Relaxed crystal structures

CaGeO3 (Pnma), relaxed in r2SCANh:
{"group": "Pnma", "cell": {"a": 5.265, "b": 7.425, "c": 5.245}, "sites": [["Ca", "4c", 0.0332, 0.25, 0.4935], ["Ge", "4a", 0, 0, 0], ["O", "4c", 0.489, 0.25, 0.5656], ["O", "8d", 0.2156, 0.5341, 0.7148]]}

Ca8MnGe7O24 (P-1), relaxed in r2SCANh:
{"group": "P-1", "cell": {"a": 7.43, "b": 7.431, "c": 9.088, "alpha": 114.02, "beta": 114.04, "gamma": 90.21}, "sites": [["Ca", "2i", 0.1377, 0.1041, 0.7507], ["Ca", "2i", 0.1437, 0.6126, 0.7505], ["Ca", "2i", 0.3533, 0.889, 0.2493], ["Ca", "2i", 0.3607, 0.3929, 0.2495], ["Mn", "1a", 0, 0, 0], ["Ge", "1c", 0, 0.5, 0], ["Ge", "1d", 0.5, 0, 0], ["Ge", "1e", 0.5, 0.5, 0], ["Ge", "2i", 0.2503, 0.2505, 0.5014], ["Ge", "2i", 0.2501, 0.7501, 0.5], ["O", "2i", 0.0169, 0.7322, 0.5341], ["O", "2i", 0.0178, 0.234, 0.9662], ["O", "2i", 0.0977, 0.5872, 0.2499], ["O", "2i", 0.1629, 0.1526, 0.2508], ["O", "2i", 0.1981, 0.9826, 0.4661], ["O", "2i", 0.2334, 0.9484, 0.9662], ["O", "2i", 0.2676, 0.5518, 0.0344], ["O", "2i", 0.3019, 0.5174, 0.534], ["O", "2i", 0.3358, 0.3477, 0.7503], ["O", "2i", 0.4026, 0.9131, 0.75], ["O", "2i", 0.4826, 0.2667, 0.0342], ["O", "2i", 0.4835, 0.7679, 0.4659]]}

Ca8Ge7SbO24 (P-1), relaxed in r2SCANh:
{"group": "P-1", "cell": {"a": 7.53, "b": 7.533, "c": 9.201, "alpha": 113.97, "beta": 113.89, "gamma": 90.45}, "sites": [["Ca", "2i", 0.1303, 0.6093, 0.743], ["Ca", "2i", 0.1367, 0.0997, 0.7417], ["Ca", "2i", 0.3466, 0.3856, 0.2538], ["Ca", "2i", 0.3589, 0.9058, 0.2557], ["Ge", "1a", 0, 0, 0], ["Ge", "1c", 0, 0.5, 0], ["Ge", "1d", 0.5, 0, 0], ["Ge", "2i", 0.2497, 0.2511, 0.4992], ["Ge", "2i", 0.2513, 0.75, 0.4995], ["Sb", "1e", 0.5, 0.5, 0], ["O", "2i", 0.0174, 0.2354, 0.535], ["O", "2i", 0.023, 0.734, 0.9672], ["O", "2i", 0.0987, 0.0912, 0.2509], ["O", "2i", 0.1695, 0.6522, 0.2505], ["O", "2i", 0.1994, 0.483, 0.4643], ["O", "2i", 0.2226, 0.4374, 0.9583], ["O", "2i", 0.2664, 0.0562, 0.0325], ["O", "2i", 0.2995, 0.0195, 0.5347], ["O", "2i", 0.3351, 0.8473, 0.7491], ["O", "2i", 0.4018, 0.4213, 0.7435], ["O", "2i", 0.478, 0.7756, 0.0402], ["O", "2i", 0.482, 0.2643, 0.4638]]}

Ca8Ge7PO24 (P-1), relaxed in r2SCANh:
{"group": "P-1", "cell": {"a": 7.429, "b": 7.429, "c": 9.118, "alpha": 113.89, "beta": 114.01, "gamma": 90.15}, "sites": [["Ca", "2i", 0.1394, 0.6031, 0.7506], ["Ca", "2i", 0.1487, 0.1183, 0.7532], ["Ca", "2i", 0.3617, 0.3893, 0.2509], ["Ca", "2i", 0.3635, 0.887, 0.248], ["Ge", "1a", 0, 0, 0], ["Ge", "1c", 0, 0.5, 0], ["Ge", "1d", 0.5, 0, 0], ["Ge", "2i", 0.2446, 0.2439, 0.4932], ["Ge", "2i", 0.2496, 0.7507, 0.5006], ["P", "1e", 0.5, 0.5, 0], ["O", "2i", 0.0099, 0.7301, 0.9636], ["O", "2i", 0.0183, 0.2337, 0.535], ["O", "2i", 0.0956, 0.0831, 0.2473], ["O", "2i", 0.155, 0.6508, 0.2466], ["O", "2i", 0.2027, 0.4848, 0.474], ["O", "2i", 0.2514, 0.4553, 0.9693], ["O", "2i", 0.2709, 0.0466, 0.0367], ["O", "2i", 0.3018, 0.0185, 0.5355], ["O", "2i", 0.3392, 0.8521, 0.7536], ["O", "2i", 0.4126, 0.4208, 0.7749], ["O", "2i", 0.4845, 0.7489, 0.0317], ["O", "2i", 0.4856, 0.2714, 0.474]]}

Ca8Ge7MoO24 (P-1), relaxed in r2SCANh:
{"group": "P-1", "cell": {"a": 7.478, "b": 7.514, "c": 9.136, "alpha": 113.94, "beta": 113.93, "gamma": 90.57}, "sites": [["Ca", "2i", 0.099, 0.1351, 0.7477], ["Ca", "2i", 0.1075, 0.6503, 0.7479], ["Ca", "2i", 0.3886, 0.8621, 0.2534], ["Ca", "2i", 0.3985, 0.3584, 0.2532], ["Ge", "1a", 0, 0, 0], ["Ge", "1c", 0, 0.5, 0], ["Ge", "1d", 0.5, 0, 0], ["Ge", "2i", 0.2483, 0.7492, 0.4986], ["Ge", "2i", 0.2489, 0.2477, 0.4976], ["Mo", "1e", 0.5, 0.5, 0], ["O", "2i", 0.0185, 0.802, 0.5368], ["O", "2i", 0.0575, 0.7677, 0.033], ["O", "2i", 0.0804, 0.5987, 0.2506], ["O", "2i", 0.1538, 0.1629, 0.2508], ["O", "2i", 0.2312, 0.0264, 0.9676], ["O", "2i", 0.2336, 0.5159, 0.5343], ["O", "2i", 0.2593, 0.4779, 0.0375], ["O", "2i", 0.2638, 0.9802, 0.4612], ["O", "2i", 0.3441, 0.3242, 0.7406], ["O", "2i", 0.4119, 0.9019, 0.7463], ["O", "2i", 0.4388, 0.7458, 0.9628], ["O", "2i", 0.4811, 0.6983, 0.4634]]}

Ca8TiGe7O24 (P-1), no spin, relaxed in r2SCANh:
{"group": "P-1", "cell": {"a": 7.457, "b": 7.458, "c": 9.12, "alpha": 114.08, "beta": 113.96, "gamma": 90.27}, "sites": [["Ca", "2i", 0.1381, 0.1052, 0.7486], ["Ca", "2i", 0.1467, 0.6115, 0.7501], ["Ca", "2i", 0.3585, 0.8885, 0.2529], ["Ca", "2i", 0.3617, 0.3959, 0.2511], ["Ti", "1a", 0, 0, 0], ["Ge", "1c", 0, 0.5, 0], ["Ge", "1d", 0.5, 0, 0], ["Ge", "1e", 0.5, 0.5, 0], ["Ge", "2i", 0.2513, 0.2514, 0.502], ["Ge", "2i", 0.2495, 0.7494, 0.4999], ["O", "2i", 0.0166, 0.7324, 0.5341], ["O", "2i", 0.0175, 0.2396, 0.9674], ["O", "2i", 0.0979, 0.5853, 0.251], ["O", "2i", 0.1636, 0.1536, 0.2558], ["O", "2i", 0.199, 0.9824, 0.4662], ["O", "2i", 0.2395, 0.951, 0.9682], ["O", "2i", 0.2684, 0.5543, 0.0343], ["O", "2i", 0.3026, 0.5189, 0.5364], ["O", "2i", 0.3361, 0.3472, 0.7498], ["O", "2i", 0.402, 0.9134, 0.7491], ["O", "2i", 0.4799, 0.2678, 0.034], ["O", "2i", 0.4821, 0.766, 0.4646]]}

Ca8CrGe7O24 (P-1), relaxed in r2SCANh:
{"group": "P-1", "cell": {"a": 7.438, "b": 7.442, "c": 9.089, "alpha": 114, "beta": 114.04, "gamma": 90.27}, "sites": [["Ca", "2i", 0.1045, 0.6383, 0.7498], ["Ca", "2i", 0.111, 0.1437, 0.7502], ["Ca", "2i", 0.3874, 0.3539, 0.2494], ["Ca", "2i", 0.3945, 0.8613, 0.2491], ["Cr", "1a", 0, 0, 0], ["Ge", "1c", 0, 0.5, 0], ["Ge", "1d", 0.5, 0, 0], ["Ge", "1e", 0.5, 0.5, 0], ["Ge", "2i", 0.2501, 0.7502, 0.5], ["Ge", "2i", 0.251, 0.251, 0.5015], ["O", "2i", 0.0176, 0.3017, 0.5341], ["O", "2i", 0.0512, 0.2705, 0.0347], ["O", "2i", 0.0887, 0.0992, 0.2513], ["O", "2i", 0.1524, 0.6649, 0.2506], ["O", "2i", 0.2326, 0.0172, 0.5347], ["O", "2i", 0.2337, 0.518, 0.9655], ["O", "2i", 0.2674, 0.4834, 0.4655], ["O", "2i", 0.2683, 0.9811, 0.0324], ["O", "2i", 0.3472, 0.8365, 0.7496], ["O", "2i", 0.4145, 0.4027, 0.7499], ["O", "2i", 0.4474, 0.2331, 0.966], ["O", "2i", 0.482, 0.1977, 0.465]]}

Ca8Ge7SiO24 (P-1), relaxed in r2SCANh:
{"group": "P-1", "cell": {"a": 7.394, "b": 7.395, "c": 9.05, "alpha": 114.04, "beta": 114.1, "gamma": 90.08}, "sites": [["Ca", "2i", 0.1115, 0.1402, 0.7513], ["Ca", "2i", 0.1162, 0.6418, 0.7534], ["Ca", "2i", 0.3878, 0.8535, 0.2481], ["Ca", "2i", 0.3929, 0.364, 0.2461], ["Ge", "1a", 0, 0, 0], ["Ge", "1c", 0, 0.5, 0], ["Ge", "1d", 0.5, 0, 0], ["Ge", "2i", 0.2508, 0.2517, 0.5014], ["Ge", "2i", 0.2507, 0.7499, 0.5003], ["Si", "1e", 0.5, 0.5, 0], ["O", "2i", 0.0153, 0.8015, 0.5305], ["O", "2i", 0.0469, 0.767, 0.0351], ["O", "2i", 0.0907, 0.5967, 0.2492], ["O", "2i", 0.1524, 0.1639, 0.2497], ["O", "2i", 0.2309, 0.5171, 0.5341], ["O", "2i", 0.2336, 0.0117, 0.9647], ["O", "2i", 0.2706, 0.9859, 0.4698], ["O", "2i", 0.2719, 0.4861, 0.0287], ["O", "2i", 0.3544, 0.3476, 0.7582], ["O", "2i", 0.4132, 0.9009, 0.751], ["O", "2i", 0.4568, 0.7275, 0.9711], ["O", "2i", 0.4829, 0.6974, 0.466]]}

Ca8Ge7AsO24 (P-1), relaxed in r2SCANh:
{"group": "P-1", "cell": {"a": 7.469, "b": 7.47, "c": 9.134, "alpha": 114, "beta": 114.01, "gamma": 90.29}, "sites": [["Ca", "2i", 0.103, 0.6388, 0.7483], ["Ca", "2i", 0.1092, 0.1433, 0.748], ["Ca", "2i", 0.388, 0.3538, 0.2517], ["Ca", "2i", 0.3945, 0.8639, 0.2522], ["Ge", "1a", 0, 0, 0], ["Ge", "1c", 0, 0.5, 0], ["Ge", "1d", 0.5, 0, 0], ["Ge", "2i", 0.2487, 0.2485, 0.4979], ["Ge", "2i", 0.2498, 0.7498, 0.5], ["As", "1e", 0.5, 0.5, 0], ["O", "2i", 0.0183, 0.3011, 0.5349], ["O", "2i", 0.0519, 0.267, 0.0341], ["O", "2i", 0.087, 0.0977, 0.2505], ["O", "2i", 0.1522, 0.664, 0.2506], ["O", "2i", 0.2332, 0.5179, 0.9652], ["O", "2i", 0.2336, 0.0172, 0.5347], ["O", "2i", 0.2664, 0.9823, 0.0342], ["O", "2i", 0.2668, 0.4832, 0.4661], ["O", "2i", 0.3472, 0.8362, 0.7493], ["O", "2i", 0.4149, 0.4027, 0.7501], ["O", "2i", 0.4476, 0.2325, 0.9652], ["O", "2i", 0.4829, 0.1992, 0.4663]]}

Ca8Ge7VO24 (P-1), relaxed in r2SCANh:
{"group": "P-1", "cell": {"a": 7.457, "b": 7.461, "c": 9.083, "alpha": 114.08, "beta": 114.01, "gamma": 90.3}, "sites": [["Ca", "2i", 0.1369, 0.6058, 0.7495], ["Ca", "2i", 0.1469, 0.1123, 0.7516], ["Ca", "2i", 0.3556, 0.3889, 0.2495], ["Ca", "2i", 0.3604, 0.8952, 0.248], ["Ge", "1a", 0, 0, 0], ["Ge", "1c", 0, 0.5, 0], ["Ge", "1d", 0.5, 0, 0], ["Ge", "2i", 0.2485, 0.2483, 0.4977], ["Ge", "2i", 0.2505, 0.7503, 0.4999], ["V", "1e", 0.5, 0.5, 0], ["O", "2i", 0.018, 0.2345, 0.5364], ["O", "2i", 0.0195, 0.7345, 0.9656], ["O", "2i", 0.0967, 0.0854, 0.2505], ["O", "2i", 0.167, 0.6527, 0.2518], ["O", "2i", 0.1996, 0.4822, 0.4668], ["O", "2i", 0.2269, 0.4476, 0.967], ["O", "2i", 0.2661, 0.0538, 0.0343], ["O", "2i", 0.3024, 0.019, 0.536], ["O", "2i", 0.3355, 0.8459, 0.7482], ["O", "2i", 0.4003, 0.4092, 0.7514], ["O", "2i", 0.4807, 0.7717, 0.0312], ["O", "2i", 0.4821, 0.2674, 0.4655]]}

Ca8Ge7AsO24 (P-1), relaxed in PBEsol:
{"group": "P-1", "cell": {"a": 7.504, "b": 7.506, "c": 9.161, "alpha": 113.92, "beta": 113.92, "gamma": 90.57}, "sites": [["Ca", "2i", 0.0983, 0.6415, 0.7484], ["Ca", "2i", 0.1065, 0.1483, 0.748], ["Ca", "2i", 0.3906, 0.3489, 0.2516], ["Ca", "2i", 0.3994, 0.8613, 0.2523], ["Ge", "1a", 0, 0, 0], ["Ge", "1c", 0, 0.5, 0], ["Ge", "1d", 0.5, 0, 0], ["Ge", "2i", 0.2486, 0.2485, 0.498], ["Ge", "2i", 0.2497, 0.7497, 0.5], ["As", "1e", 0.5, 0.5, 0], ["O", "2i", 0.0205, 0.3075, 0.5391], ["O", "2i", 0.058, 0.2694, 0.0386], ["O", "2i", 0.0808, 0.0956, 0.2503], ["O", "2i", 0.1541, 0.6698, 0.2504], ["O", "2i", 0.2315, 0.0191, 0.5389], ["O", "2i", 0.2312, 0.5197, 0.9607], ["O", "2i", 0.2689, 0.4813, 0.4619], ["O", "2i", 0.2685, 0.9806, 0.0387], ["O", "2i", 0.3454, 0.8302, 0.7496], ["O", "2i", 0.4209, 0.4047, 0.7502], ["O", "2i", 0.4413, 0.23, 0.9606], ["O", "2i", 0.4807, 0.193, 0.4623]]}
